Relaxed structures from a DFT study of these cases:
- a 2-atom Ta cluster on hydroxylated α-Al2O3(0001), with 15.3 bridging OH per nm²
- a single Ta adatom on hydroxylated α-Al2O3(0001), with 15.3 bridging OH per nm²
- a 3-atom Ta cluster on hydroxylated α-Al2O3(0001), with 15.3 bridging OH per nm²
- a 4-atom Ta cluster on hydroxylated α-Al2O3(0001), with 15.3 bridging OH per nm²
- a 5-atom Ta cluster on hydroxylated α-Al2O3(0001), with 15.3 bridging OH per nm²
- a 6-atom Ta cluster on hydroxylated α-Al2O3(0001), with 15.3 bridging OH per nm²

They can include metastable forms and reference structures, such as a clean host or a free molecule. Learned potentials proposed many of the starting structures, and made any amorphous part.

A slab (Al49H21O84Ta2, net moment 2 μB), relaxed in PBEsol with the first 35 atoms held:
156
Lattice="12.5758 0 0 -6.2879 10.891 0 0 0 26" pbc="T T F"
Al 0.001 0 2
Al 8.085 1.556 2
Al 3.594 3.112 2
Al -0.897 4.668 2
Al 7.187 6.224 2
Al 2.696 7.78 2
Al -1.796 9.336 2
O 11.002 0.59 2.137
O 1.299 1.069 2.137
O 3.871 1.453 2.137
O 6.511 2.146 2.137
O 9.383 2.625 2.137
O -0.621 3.009 2.137
O 2.019 3.702 2.137
O 4.892 4.181 2.137
O 7.464 4.565 2.137
O -2.472 5.258 2.137
O 0.401 5.737 2.137
O 2.972 6.121 2.137
O 5.612 6.814 2.137
O -4.091 7.293 2.137
O -1.519 7.677 2.137
O 1.121 8.369 2.137
O 3.994 8.848 2.137
O 6.565 9.233 2.137
O -3.37 9.925 2.137
O -0.498 10.404 2.137
O 2.074 10.788 2.137
Al 5.39 1.038 3.002
Al 0.899 2.594 3.002
Al 8.984 4.149 3.002
Al 4.492 5.705 3.002
Al 0.001 7.261 3.002
Al -4.49 8.817 3.002
Al 3.594 10.373 3.002
Al 2.697 0.519 3.292
Al 10.779 2.076 3.294
Al 6.288 3.631 3.292
Al 1.797 5.188 3.291
Al -2.694 6.743 3.292
Al 5.389 8.299 3.293
Al 0.898 9.852 3.294
O 4.275 0.066 4.288
O 6.79 0.554 4.29
O 9.604 0.934 4.3
O -0.223 1.621 4.297
O 2.296 2.113 4.285
O 5.11 2.488 4.283
O 7.872 3.179 4.293
O 10.38 3.667 4.29
O 0.617 4.043 4.285
O 3.377 4.734 4.287
O 5.889 5.226 4.284
O 8.702 5.6 4.287
O -1.117 6.29 4.289
O 1.398 6.779 4.28
O 4.209 7.159 4.288
O 6.965 7.849 4.294
O -3.097 8.337 4.286
O -0.285 8.711 4.283
O 2.479 9.408 4.293
O 4.99 9.898 4.296
O -4.774 10.267 4.288
Al 8.085 1.554 5.164
Al 3.599 3.109 5.163
Al -0.895 4.669 5.165
Al 7.188 6.219 5.161
Al 2.689 7.779 5.163
Al -1.795 9.332 5.168
Al -6.284 10.889 5.158
Al 5.388 1.032 5.623
Al 0.904 2.602 5.618
Al 8.981 4.15 5.627
Al 4.482 5.702 5.619
Al -0.006 7.262 5.624
Al -4.493 8.817 5.623
Al 3.582 10.376 5.639
O 8.363 0.131 6.512
O 11.164 0.474 6.549
O 1.119 0.965 6.469
O 3.872 1.681 6.471
O 6.695 2.043 6.47
O 9.205 2.52 6.508
O -0.613 3.243 6.474
O 2.208 3.588 6.484
O 4.706 4.074 6.474
O 7.458 4.79 6.478
O -2.287 5.143 6.488
O 0.218 5.631 6.481
O 2.972 6.345 6.479
O 5.793 6.698 6.481
O 8.292 7.183 6.481
O -1.532 7.9 6.477
O 1.303 8.257 6.46
O 3.814 8.75 6.489
O 6.554 9.465 6.491
O -3.191 9.817 6.481
O -0.688 10.293 6.483
Al 2.719 0.528 7.409
Al 10.808 2.115 7.402
Al 6.279 3.636 7.408
Al 1.807 5.178 7.421
Al -2.698 6.739 7.407
Al 5.386 8.273 7.38
Al 0.879 9.83 7.439
Al 0.029 0.052 7.737
Al 8.026 1.577 7.736
Al 2.651 7.782 7.744
Al 3.575 3.136 7.751
Al -0.906 4.718 7.754
Al 7.161 6.239 7.751
Al -1.838 9.354 7.758
O 6.907 0.449 8.631
O -0.406 1.565 8.638
O 2.441 2.003 8.631
O 5.121 2.646 8.584
O 7.658 3.117 8.647
H 8.383 3.789 8.644
O 0.627 4.185 8.596
O 6.01 5.122 8.625
O 8.703 5.732 8.587
O 1.528 6.635 8.623
O 4.217 7.389 8.619
O 6.789 7.794 8.638
O -2.994 8.218 8.625
H 7.605 8.357 8.622
O -0.323 8.845 8.604
O 2.182 9.259 8.626
O -4.737 10.438 8.586
O 4.077 0.002 8.65
H 4.87 0.592 8.664
H 0.352 2.2 8.682
O -2.013 3.568 8.666
O 3.182 4.659 8.653
H 3.947 5.28 8.688
O -1.328 6.236 8.653
H -0.584 6.889 8.672
O 9.575 1.244 8.783
O 5.279 9.793 8.774
H -1.515 3.257 9.444
H 5.866 9.283 9.382
H 7.234 0.231 9.539
H 2.857 1.697 9.454
H 9.509 1.927 9.48
H 5.306 2.875 9.505
H 0.817 4.476 9.499
H 6.366 4.85 9.485
H 8.896 5.973 9.504
H 1.907 6.432 9.495
H -2.596 7.937 9.465
H -0.064 9.073 9.51
H -4.582 10.703 9.504
H 4.284 7.662 9.57
Ta 3.448 10.198 9.789
H 1.926 10.604 10.91
Ta 3.229 9.86 12.062

A slab (Al49H21O84Ta2, net moment 2 μB), relaxed in rev-vdW-DF2 with the first 35 atoms held:
156
Lattice="12.5758 0 0 -6.2879 10.891 0 0 0 26" pbc="T T F"
Al 0.001 0 2
Al 8.085 1.556 2
Al 3.594 3.112 2
Al -0.897 4.668 2
Al 7.187 6.224 2
Al 2.696 7.78 2
Al -1.796 9.336 2
O 11.002 0.59 2.137
O 1.299 1.069 2.137
O 3.871 1.453 2.137
O 6.511 2.146 2.137
O 9.383 2.625 2.137
O -0.621 3.009 2.137
O 2.019 3.702 2.137
O 4.892 4.181 2.137
O 7.464 4.565 2.137
O -2.472 5.258 2.137
O 0.401 5.737 2.137
O 2.972 6.121 2.137
O 5.612 6.814 2.137
O -4.091 7.293 2.137
O -1.519 7.677 2.137
O 1.121 8.369 2.137
O 3.994 8.848 2.137
O 6.565 9.233 2.137
O -3.37 9.925 2.137
O -0.498 10.404 2.137
O 2.074 10.788 2.137
Al 5.39 1.038 3.002
Al 0.899 2.594 3.002
Al 8.984 4.149 3.002
Al 4.492 5.705 3.002
Al 0.001 7.261 3.002
Al -4.49 8.817 3.002
Al 3.594 10.373 3.002
Al 2.696 0.519 3.3
Al 10.78 2.076 3.303
Al 6.288 3.631 3.299
Al 1.797 5.186 3.299
Al -2.693 6.743 3.301
Al 5.391 8.299 3.301
Al 0.897 9.854 3.3
O 4.274 0.066 4.296
O 6.793 0.555 4.297
O 9.602 0.933 4.309
O -0.225 1.619 4.309
O 2.295 2.112 4.296
O 5.106 2.489 4.293
O 7.87 3.177 4.299
O 10.383 3.668 4.299
O 0.616 4.044 4.296
O 3.375 4.734 4.297
O 5.891 5.226 4.294
O 8.703 5.601 4.296
O -1.116 6.29 4.3
O 1.399 6.78 4.293
O 4.209 7.161 4.296
O 6.967 7.847 4.302
O -3.093 8.336 4.296
O -0.282 8.713 4.296
O 2.478 9.406 4.303
O 4.991 9.896 4.308
O -4.775 10.268 4.299
Al 8.086 1.556 5.176
Al 3.594 3.11 5.18
Al -0.896 4.668 5.181
Al 7.19 6.22 5.176
Al 2.692 7.78 5.166
Al -1.796 9.333 5.179
Al -6.283 10.888 5.181
Al 5.383 1.038 5.635
Al 0.899 2.598 5.641
Al 8.983 4.15 5.643
Al 4.489 5.699 5.634
Al -0.003 7.262 5.643
Al -4.492 8.815 5.641
Al 3.587 10.376 5.655
O 8.364 0.12 6.531
O 1.114 0.962 6.5
O 3.867 1.678 6.494
O 6.691 2.04 6.488
O 9.204 2.519 6.516
O -0.618 3.236 6.503
O 2.203 3.591 6.505
O 4.706 4.073 6.496
O 7.457 4.786 6.495
O -2.284 5.146 6.506
O 0.222 5.632 6.504
O 2.969 6.338 6.488
O 5.795 6.698 6.498
O 8.301 7.182 6.499
O -1.524 7.9 6.503
O 1.305 8.262 6.499
O 3.814 8.749 6.516
O 6.555 9.457 6.513
O -3.189 9.816 6.499
O -0.687 10.298 6.497
O 11.162 0.469 6.573
Al 2.714 0.526 7.439
Al 10.795 2.104 7.442
Al 6.278 3.634 7.436
Al 1.803 5.177 7.45
Al -2.692 6.739 7.439
Al 5.396 8.27 7.423
Al 0.871 9.853 7.444
Al 2.689 7.758 7.74
Al 0.018 0.034 7.777
Al 8.022 1.576 7.759
Al 3.574 3.136 7.782
Al -0.906 4.711 7.781
Al 7.168 6.229 7.774
Al -1.833 9.353 7.777
O 5.119 2.64 8.612
O 0.627 4.199 8.633
O 6.007 5.123 8.645
O 8.711 5.735 8.616
O 4.227 7.352 8.637
O -4.733 10.435 8.618
O 6.926 0.44 8.667
H 4.859 0.599 8.711
O -0.421 1.544 8.688
O 2.432 2.009 8.66
H 0.337 2.17 8.749
O 7.654 3.117 8.667
O -2.026 3.578 8.688
H 8.383 3.778 8.684
O 3.18 4.662 8.681
H 3.94 5.285 8.732
O -1.318 6.231 8.684
O 1.543 6.665 8.657
H -0.571 6.87 8.733
O 6.807 7.774 8.667
O -2.981 8.223 8.656
H 7.614 8.341 8.661
O -0.305 8.879 8.655
O 2.256 9.28 8.651
O -2.207 10.887 8.677
O 9.555 1.246 8.772
O 5.284 9.754 8.807
H 5.875 9.26 9.418
H 2.798 1.736 9.517
H 9.46 1.904 9.491
H 5.317 2.826 9.54
H -1.598 3.306 9.518
H 0.803 4.464 9.547
H 6.312 4.879 9.533
H 8.887 5.951 9.543
H 1.905 6.441 9.531
H -2.622 7.962 9.519
H -4.567 10.658 9.545
H 7.259 0.254 9.589
H 4.26 7.665 9.576
H 1.932 9.087 9.649
H -0.196 9.209 9.565
Ta 3.54 10.324 10.096
Ta 2.698 9.723 12.078

A slab (Al49H21O84Ta3, net moment 1 μB), relaxed in r2SCAN+rVV10 with the first 35 atoms held:
157
Lattice="12.5758 0 0 -6.2879 10.891 0 0 0 26" pbc="T T F"
Al 0.001 0 2
Al 8.085 1.556 2
Al 3.594 3.112 2
Al -0.897 4.668 2
Al 7.187 6.224 2
Al 2.696 7.78 2
Al -1.796 9.336 2
O 11.002 0.59 2.137
O 1.299 1.069 2.137
O 3.871 1.453 2.137
O 6.511 2.146 2.137
O 9.383 2.625 2.137
O -0.621 3.009 2.137
O 2.019 3.702 2.137
O 4.892 4.181 2.137
O 7.464 4.565 2.137
O -2.472 5.258 2.137
O 0.401 5.737 2.137
O 2.972 6.121 2.137
O 5.612 6.814 2.137
O -4.091 7.293 2.137
O -1.519 7.677 2.137
O 1.121 8.369 2.137
O 3.994 8.848 2.137
O 6.565 9.233 2.137
O -3.37 9.925 2.137
O -0.498 10.404 2.137
O 2.074 10.788 2.137
Al 5.39 1.038 3.002
Al 0.899 2.594 3.002
Al 8.984 4.149 3.002
Al 4.492 5.705 3.002
Al 0.001 7.261 3.002
Al -4.49 8.817 3.002
Al 3.594 10.373 3.002
Al 2.695 0.516 3.282
Al 10.779 2.072 3.282
Al 6.291 3.63 3.28
Al 1.797 5.188 3.278
Al -2.696 6.744 3.28
Al 5.392 8.3 3.284
Al 0.899 9.855 3.282
O 4.274 0.066 4.28
O 6.788 0.56 4.277
O 9.598 0.932 4.281
O -0.217 1.621 4.281
O 2.295 2.12 4.278
O 5.106 2.491 4.276
O 7.869 3.175 4.281
O 10.38 3.668 4.275
O 0.614 4.044 4.277
O 3.38 4.733 4.277
O 5.891 5.226 4.281
O 8.699 5.599 4.278
O -1.114 6.288 4.275
O 1.401 6.781 4.279
O 4.208 7.155 4.279
O 6.971 7.843 4.282
O -3.092 8.338 4.278
O -0.286 8.711 4.279
O 2.481 9.401 4.278
O 4.993 9.896 4.283
O -4.776 10.266 4.277
Al 3.595 3.111 5.135
Al -0.902 4.665 5.131
Al 8.085 1.551 5.156
Al 7.193 6.223 5.156
Al 2.698 7.785 5.151
Al -1.8 9.335 5.157
Al -6.283 10.889 5.159
Al 5.386 1.034 5.613
Al 0.892 2.586 5.61
Al 8.976 4.143 5.613
Al 4.502 5.709 5.602
Al -0.006 7.271 5.606
Al -4.493 8.816 5.617
Al 3.595 10.375 5.62
O 3.857 1.679 6.448
O 8.357 0.118 6.465
O 11.188 0.479 6.485
O 1.11 0.955 6.454
O 6.691 2.034 6.463
O 9.195 2.516 6.471
O -0.629 3.226 6.463
O 2.204 3.622 6.465
O 4.703 4.08 6.476
O 7.463 4.787 6.467
O -2.29 5.146 6.458
O 0.206 5.625 6.452
O 2.983 6.336 6.463
O 5.799 6.698 6.47
O 8.303 7.183 6.468
O -1.52 7.893 6.468
O 1.309 8.257 6.456
O 3.808 8.738 6.469
O 6.565 9.451 6.471
O -3.19 9.811 6.472
O -0.687 10.295 6.463
Al 1.789 5.223 7.329
Al 2.682 0.52 7.411
Al 10.763 2.06 7.417
Al 6.3 3.628 7.402
Al -2.69 6.738 7.396
Al 5.394 8.289 7.402
Al 0.895 9.85 7.393
Al 12.561 0.004 7.735
Al 8.047 1.571 7.728
Al 3.604 3.1 7.687
Al -0.934 4.663 7.679
Al 7.173 6.241 7.729
Al 2.675 7.806 7.729
Al -1.821 9.363 7.731
O 2.393 2.064 8.519
O 5.122 2.645 8.548
H 0.931 3.258 8.506
O 1.53 6.647 8.544
O 6.917 0.44 8.598
O 9.573 1.1 8.585
O -0.436 1.524 8.585
O 7.659 3.098 8.623
O -2.048 3.56 8.595
O 0.648 4.2 8.592
O 6.031 5.114 8.604
H 4.008 5.275 8.569
O 8.717 5.763 8.57
O -1.278 6.169 8.633
H -0.546 6.812 8.623
O 4.209 7.304 8.567
O 6.767 7.755 8.63
O -2.929 8.207 8.609
O -0.279 8.871 8.562
O 2.262 9.316 8.625
O 5.137 9.757 8.608
O -4.769 10.451 8.595
O -2.239 10.884 8.614
H 4.789 0.618 8.677
H 8.414 3.71 8.65
O 3.252 4.65 8.682
H 7.512 8.378 8.671
H 3.009 9.936 8.669
H 7.265 0.179 9.454
H 9.727 1.333 9.501
H -0.186 1.823 9.476
H 2.464 2.061 9.499
H 5.238 2.761 9.494
H -1.79 3.388 9.511
H 6.36 4.832 9.462
H 8.867 6.003 9.484
H 1.71 6.458 9.495
H 4.341 7.531 9.49
H -2.576 7.963 9.467
H -0.093 9.078 9.478
H 5.486 9.49 9.461
H -4.577 10.735 9.492
Ta 0.56 4.582 10.728
Ta 2.989 4.662 10.857
Ta 1.733 2.83 11.968

A slab (Al49H21O84Ta3, net moment 1 μB), relaxed in r2SCAN+rVV10 with the first 35 atoms held:
157
Lattice="12.5758 0 0 -6.2879 10.891 0 0 0 26" pbc="T T F"
Al 0.001 0 2
Al 8.085 1.556 2
Al 3.594 3.112 2
Al -0.897 4.668 2
Al 7.187 6.224 2
Al 2.696 7.78 2
Al -1.796 9.336 2
O 11.002 0.59 2.137
O 1.299 1.069 2.137
O 3.871 1.453 2.137
O 6.511 2.146 2.137
O 9.383 2.625 2.137
O -0.621 3.009 2.137
O 2.019 3.702 2.137
O 4.892 4.181 2.137
O 7.464 4.565 2.137
O -2.472 5.258 2.137
O 0.401 5.737 2.137
O 2.972 6.121 2.137
O 5.612 6.814 2.137
O -4.091 7.293 2.137
O -1.519 7.677 2.137
O 1.121 8.369 2.137
O 3.994 8.848 2.137
O 6.565 9.233 2.137
O -3.37 9.925 2.137
O -0.498 10.404 2.137
O 2.074 10.788 2.137
Al 5.39 1.038 3.002
Al 0.899 2.594 3.002
Al 8.984 4.149 3.002
Al 4.492 5.705 3.002
Al 0.001 7.261 3.002
Al -4.49 8.817 3.002
Al 3.594 10.373 3.002
Al 2.695 0.519 3.28
Al 10.78 2.074 3.279
Al 6.289 3.631 3.281
Al 1.798 5.186 3.28
Al -2.696 6.742 3.279
Al 5.391 8.298 3.28
Al 0.898 9.855 3.281
O 4.279 0.065 4.282
O 6.789 0.559 4.28
O 9.598 0.932 4.276
O -0.215 1.619 4.277
O 2.298 2.115 4.275
O 5.107 2.488 4.278
O 7.869 3.177 4.281
O 10.381 3.672 4.274
O 0.614 4.046 4.274
O 3.376 4.734 4.281
O 5.889 5.227 4.276
O 8.698 5.6 4.277
O -1.115 6.293 4.281
O 1.396 6.786 4.284
O 4.205 7.155 4.278
O 6.971 7.844 4.277
O -3.088 8.336 4.279
O -0.283 8.712 4.287
O 2.475 9.399 4.284
O 4.991 9.894 4.276
O -4.774 10.266 4.276
Al -0.899 4.667 5.137
Al 2.698 7.777 5.147
Al -1.796 9.336 5.148
Al 8.088 1.557 5.151
Al 3.595 3.109 5.152
Al 7.184 6.222 5.151
Al -6.286 10.888 5.153
Al 5.39 1.041 5.616
Al 0.898 2.586 5.607
Al 8.979 4.152 5.614
Al 4.486 5.705 5.614
Al -0.005 7.261 5.619
Al -4.497 8.818 5.61
Al 3.598 10.376 5.609
O -0.625 3.223 6.448
O 8.369 0.13 6.458
O 11.188 0.477 6.465
O 1.114 0.959 6.459
O 3.868 1.676 6.46
O 6.698 2.035 6.469
O 9.202 2.523 6.465
O 2.201 3.586 6.458
O 4.705 4.074 6.462
O 7.46 4.791 6.464
O -2.287 5.15 6.464
O 0.212 5.631 6.466
O 2.958 6.349 6.466
O 5.791 6.702 6.463
O 8.294 7.187 6.458
O -1.51 7.898 6.493
O 1.285 8.259 6.504
O 3.806 8.741 6.458
O 6.563 9.455 6.458
O -3.182 9.815 6.454
O -0.675 10.298 6.482
Al 2.691 0.521 7.391
Al 10.784 2.062 7.402
Al 6.287 3.632 7.395
Al 1.794 5.166 7.381
Al -2.718 6.741 7.387
Al 5.398 8.3 7.395
Al 0.926 9.883 7.378
Al 12.559 0.019 7.727
Al 8.074 1.6 7.725
Al 3.57 3.131 7.726
Al -0.901 4.637 7.686
Al 7.155 6.242 7.724
Al 2.695 7.811 7.712
Al -1.84 9.351 7.71
O 6.968 0.456 8.627
H 4.784 0.647 8.632
O 9.604 1.103 8.573
O -0.42 1.537 8.619
O 2.434 2.005 8.588
O 5.111 2.648 8.564
O 7.658 3.111 8.625
O -2.039 3.551 8.598
O 0.628 4.231 8.566
O 3.176 4.667 8.603
O 6.021 5.114 8.599
H 3.943 5.265 8.628
O 8.689 5.785 8.591
O -1.315 6.157 8.601
O 4.216 7.327 8.564
O 6.761 7.767 8.618
O -2.935 8.214 8.595
H 7.518 8.377 8.649
O 2.277 9.326 8.609
O 5.135 9.782 8.598
O -4.762 10.429 8.556
O -2.221 10.882 8.612
H 0.325 2.161 8.672
H 8.399 3.739 8.674
O 1.577 6.679 8.652
O -0.297 9 8.719
H 3.034 9.935 8.664
H 7.415 0.187 9.436
H 2.04 6.312 9.433
H -0.36 9.684 9.403
H 9.784 1.359 9.478
H 2.733 1.769 9.468
H 5.287 2.864 9.48
H -1.69 3.344 9.471
H 0.687 4.524 9.496
H 6.37 4.86 9.456
H 8.796 6.093 9.5
H 4.362 7.539 9.486
H -2.671 8.031 9.523
H 5.478 9.516 9.455
H -4.571 10.613 9.475
H -1.724 5.968 9.558
Ta -0.132 7.192 10.101
Ta -1.57 6.534 12.053
Ta 0.735 6.133 12.234

A slab (Al49H21O84Ta3, net moment 3 μB), relaxed in r2SCAN+rVV10 with the first 35 atoms held:
157
Lattice="12.5758 0 0 -6.2879 10.891 0 0 0 26" pbc="T T F"
Al 0.001 0 2
Al 8.085 1.556 2
Al 3.594 3.112 2
Al -0.897 4.668 2
Al 7.187 6.224 2
Al 2.696 7.78 2
Al -1.796 9.336 2
O 11.002 0.59 2.137
O 1.299 1.069 2.137
O 3.871 1.453 2.137
O 6.511 2.146 2.137
O 9.383 2.625 2.137
O -0.621 3.009 2.137
O 2.019 3.702 2.137
O 4.892 4.181 2.137
O 7.464 4.565 2.137
O -2.472 5.258 2.137
O 0.401 5.737 2.137
O 2.972 6.121 2.137
O 5.612 6.814 2.137
O -4.091 7.293 2.137
O -1.519 7.677 2.137
O 1.121 8.369 2.137
O 3.994 8.848 2.137
O 6.565 9.233 2.137
O -3.37 9.925 2.137
O -0.498 10.404 2.137
O 2.074 10.788 2.137
Al 5.39 1.038 3.002
Al 0.899 2.594 3.002
Al 8.984 4.149 3.002
Al 4.492 5.705 3.002
Al 0.001 7.261 3.002
Al -4.49 8.817 3.002
Al 3.594 10.373 3.002
Al 2.695 0.522 3.28
Al 10.778 2.075 3.28
Al 6.288 3.63 3.282
Al 1.799 5.187 3.283
Al -2.692 6.74 3.28
Al 5.388 8.299 3.281
Al 0.901 9.854 3.28
O 4.27 0.062 4.281
O 6.785 0.558 4.277
O 9.593 0.932 4.277
O -0.216 1.622 4.276
O 2.298 2.114 4.28
O 5.104 2.488 4.277
O 7.868 3.177 4.28
O 10.381 3.67 4.275
O 0.614 4.044 4.277
O 3.38 4.736 4.28
O 5.892 5.23 4.281
O 8.7 5.603 4.278
O -1.114 6.289 4.282
O 1.401 6.782 4.278
O 4.213 7.157 4.282
O 6.973 7.847 4.285
O -3.093 8.345 4.283
O -0.283 8.709 4.277
O 2.479 9.4 4.279
O 4.993 9.894 4.276
O -4.774 10.267 4.283
Al 12.57 0.003 5.141
Al 7.191 6.221 5.147
Al -1.787 9.333 5.139
Al 8.082 1.553 5.16
Al 3.596 3.118 5.16
Al -0.896 4.663 5.154
Al 2.698 7.778 5.156
Al 5.392 1.04 5.605
Al 0.897 2.605 5.612
Al 8.979 4.14 5.608
Al 4.495 5.707 5.622
Al 0.007 7.255 5.616
Al -4.497 8.818 5.602
Al 3.578 10.378 5.613
O 8.349 0.119 6.464
O 11.175 0.493 6.454
O 1.098 0.96 6.459
O 3.872 1.668 6.46
O 6.69 2.035 6.464
O 9.19 2.518 6.464
O -0.623 3.231 6.462
O 2.21 3.594 6.46
O 4.709 4.075 6.472
O 7.461 4.79 6.46
O -2.281 5.129 6.455
O 0.221 5.625 6.465
O 2.981 6.349 6.471
O 5.81 6.716 6.482
O 8.317 7.192 6.471
O -1.538 7.894 6.46
O 1.308 8.256 6.462
O 3.812 8.748 6.462
O 6.565 9.463 6.474
O -3.207 9.821 6.507
O -0.696 10.291 6.457
Al 2.68 0.553 7.36
Al 10.763 2.094 7.399
Al 6.284 3.625 7.407
Al 1.81 5.188 7.407
Al -2.663 6.687 7.374
Al 5.378 8.313 7.392
Al 0.903 9.84 7.417
Al 12.509 0.066 7.701
Al 8.056 1.568 7.736
Al 3.56 3.124 7.749
Al -0.894 4.68 7.734
Al 7.181 6.216 7.709
Al 2.681 7.799 7.731
Al -1.793 9.333 7.696
H 4.901 0.638 8.502
O 2.415 1.968 8.548
O -0.286 8.861 8.547
H -4.921 9.508 8.507
O 4.147 0.015 8.624
O 6.907 0.443 8.581
O 9.602 1.105 8.564
O -0.434 1.56 8.621
O 5.11 2.655 8.566
O 7.657 3.095 8.62
O -2.055 3.573 8.595
O 0.637 4.206 8.568
O 3.167 4.647 8.63
O 6.048 5.127 8.616
O 8.719 5.783 8.561
O -1.316 6.21 8.604
O 1.548 6.672 8.591
O 4.236 7.354 8.592
O 6.898 7.832 8.555
H -3.908 8.245 8.551
O 2.275 9.32 8.616
O 5.15 9.792 8.591
H 0.319 2.176 8.659
H 8.412 3.705 8.664
H 3.923 5.253 8.692
H -0.578 6.841 8.664
O -2.936 8.22 8.663
H 3.01 9.953 8.654
O -4.807 10.467 8.659
H 7.102 0.192 9.491
H 9.765 1.29 9.489
H 2.555 1.683 9.489
H 5.237 2.816 9.504
H -1.748 3.323 9.47
H 0.834 4.365 9.491
H 6.386 4.849 9.472
H 8.88 6.02 9.485
H 1.821 6.447 9.483
H 4.315 7.649 9.502
H 6.81 7.865 9.531
H -0.264 9.047 9.505
H 5.413 9.655 9.518
Ta -2.865 8.454 10.848
Ta -2.247 10.79 10.84
Ta -4.616 10.387 10.861

A slab (Al49H21O84Ta3, net moment 3 μB), relaxed in r2SCAN+rVV10 with the first 35 atoms held:
157
Lattice="12.5758 0 0 -6.2879 10.891 0 0 0 26" pbc="T T F"
Al 0.001 0 2
Al 8.085 1.556 2
Al 3.594 3.112 2
Al -0.897 4.668 2
Al 7.187 6.224 2
Al 2.696 7.78 2
Al -1.796 9.336 2
O 11.002 0.59 2.137
O 1.299 1.069 2.137
O 3.871 1.453 2.137
O 6.511 2.146 2.137
O 9.383 2.625 2.137
O -0.621 3.009 2.137
O 2.019 3.702 2.137
O 4.892 4.181 2.137
O 7.464 4.565 2.137
O -2.472 5.258 2.137
O 0.401 5.737 2.137
O 2.972 6.121 2.137
O 5.612 6.814 2.137
O -4.091 7.293 2.137
O -1.519 7.677 2.137
O 1.121 8.369 2.137
O 3.994 8.848 2.137
O 6.565 9.233 2.137
O -3.37 9.925 2.137
O -0.498 10.404 2.137
O 2.074 10.788 2.137
Al 5.39 1.038 3.002
Al 0.899 2.594 3.002
Al 8.984 4.149 3.002
Al 4.492 5.705 3.002
Al 0.001 7.261 3.002
Al -4.49 8.817 3.002
Al 3.594 10.373 3.002
Al 2.699 0.517 3.28
Al 10.777 2.074 3.282
Al 6.292 3.631 3.281
Al 1.797 5.188 3.28
Al -2.696 6.743 3.28
Al 5.391 8.297 3.281
Al 0.899 9.856 3.283
O 4.275 0.068 4.28
O 6.791 0.559 4.275
O 9.603 0.931 4.282
O -0.21 1.621 4.285
O 2.297 2.124 4.283
O 5.106 2.489 4.276
O 7.87 3.177 4.277
O 10.384 3.67 4.275
O 0.615 4.045 4.285
O 3.369 4.734 4.283
O 5.885 5.228 4.277
O 8.696 5.6 4.277
O -1.114 6.289 4.277
O 1.397 6.781 4.285
O 4.203 7.156 4.28
O 6.972 7.844 4.28
O -3.089 8.334 4.277
O -0.284 8.709 4.28
O 2.482 9.4 4.278
O 4.994 9.892 4.28
O -4.771 10.268 4.277
Al 3.604 3.113 5.141
Al -0.906 4.669 5.141
Al -6.281 10.883 5.143
Al 8.084 1.555 5.165
Al 7.185 6.22 5.159
Al 2.694 7.787 5.153
Al -1.794 9.335 5.157
Al 5.4 1.039 5.616
Al 0.896 2.591 5.603
Al 8.963 4.148 5.614
Al 4.495 5.71 5.607
Al -0.003 7.27 5.611
Al -4.487 8.803 5.609
Al 3.597 10.376 5.618
O 8.368 0.117 6.462
O 11.216 0.48 6.47
O 1.145 0.965 6.471
O 3.852 1.675 6.46
O 6.701 2.037 6.456
O 9.201 2.519 6.453
O -0.622 3.229 6.473
O 2.177 3.6 6.511
O 4.689 4.071 6.456
O 7.448 4.79 6.463
O -2.302 5.153 6.456
O 0.19 5.628 6.473
O 2.965 6.342 6.468
O 5.79 6.71 6.464
O 8.297 7.183 6.468
O -1.511 7.883 6.478
O 1.31 8.268 6.468
O 3.806 8.746 6.477
O 6.574 9.454 6.459
O -3.169 9.786 6.455
O -0.68 10.294 6.453
Al 2.749 0.456 7.371
Al 10.767 2.058 7.391
Al 6.294 3.609 7.418
Al 1.767 5.224 7.361
Al -2.708 6.749 7.406
Al 5.393 8.305 7.412
Al 0.903 9.89 7.396
Al 3.586 3.116 7.701
Al -0.986 4.676 7.7
Al 7.153 6.235 7.733
Al 2.686 7.8 7.726
Al -1.765 9.33 7.745
Al -6.257 10.886 7.701
Al 8.11 1.584 7.759
H 0.503 3.287 8.539
H 4.005 5.312 8.477
O 6.936 0.474 8.555
H 4.823 0.619 8.649
O 9.661 1.142 8.6
O -0.263 1.604 8.554
H 1.487 1.995 8.59
O 5.095 2.647 8.551
O 7.665 3.104 8.609
O 10.515 3.52 8.561
O 3.232 4.713 8.606
O 5.998 5.114 8.573
O 8.694 5.77 8.569
O 1.473 6.687 8.573
O 4.214 7.328 8.566
O 6.758 7.764 8.623
O -2.918 8.221 8.61
O -0.23 8.981 8.637
O 2.311 9.336 8.605
O 5.169 9.821 8.607
O -4.728 10.444 8.56
O -2.196 10.872 8.588
H 9.809 0.186 8.677
O 2.463 2.003 8.685
H 8.389 3.747 8.67
O 0.581 4.254 8.664
O -1.368 6.141 8.666
H 0.158 8.104 8.736
H 7.512 8.375 8.673
H -0.533 6.603 8.791
H 6.985 0.303 9.495
H -0.449 1.597 9.511
H 5.109 2.845 9.509
H 10.632 3.328 9.499
H 6.172 4.87 9.49
H 8.844 5.983 9.491
H 1.67 6.343 9.502
H 4.353 7.459 9.507
H -2.599 7.998 9.488
H 1.965 9.238 9.495
H 5.465 9.555 9.481
H -4.564 10.693 9.481
Ta 3.157 4.63 10.828
Ta 2.546 2.285 10.871
Ta 0.793 4.201 10.873
